Relaxed point defects in Na3Ga7Pt4 (Immm)

Each is one defect in a periodic cell, named by the atoms that it adds and removes. Nearby atoms may have rearranged, and its site needn't be the most stable one. Unless it was free, the lattice is the bulk crystal's, which may come from another functional.

One interstitial H atom (Ga21HNa9Pt12), relaxed in r2SCAN with the lattice free:
43
Lattice="0 9.3896 0 -6.3235 -4.6948 6.5246 6.3235 4.6948 6.5246" pbc="T T T"
Ga 0.01 4.692 0.048
Pt 0.01 2.528 1.448
Pt 0.01 6.856 1.448
Ga -2.106 -1.517 2.503
Ga -2.106 1.512 2.503
Ga 2.126 7.872 2.503
Ga 2.126 10.901 2.503
Na -2.039 4.692 2.573
Na 2.059 4.692 2.573
Ga 0.01 2.914 3.933
Ga 0.01 6.47 3.933
Na 0.01 9.387 3.996
H 0.01 4.692 4.124
Pt -2.109 2.054 5.023
Pt 2.129 2.054 5.023
Pt -2.109 7.33 5.023
Pt 2.129 7.33 5.023
Ga -4.208 -1.88 6.519
Ga -4.208 1.875 6.519
Ga 0.01 1.887 6.527
Na -2.136 4.692 6.473
Na 2.156 4.692 6.473
Ga 0.01 7.497 6.527
Ga 4.229 7.51 6.519
Ga 4.229 11.264 6.519
Ga -2.089 -0.003 6.573
Ga 2.109 9.387 6.573
Pt -2.099 2.118 8.007
Pt 2.119 2.118 8.007
Pt -2.099 7.266 8.006
Pt 2.119 7.266 8.006
Ga 0.01 3.084 9.056
Ga 0.01 6.3 9.056
Na 0.01 9.387 9.085
Ga -2.115 1.597 10.5
Ga 2.135 1.597 10.5
Na -2.072 4.692 10.51
Na 2.092 4.692 10.51
Ga -2.115 7.787 10.5
Ga 2.135 7.787 10.5
Pt 0.01 2.597 11.545
Pt 0.01 6.787 11.545
Na 0.01 9.387 12.969
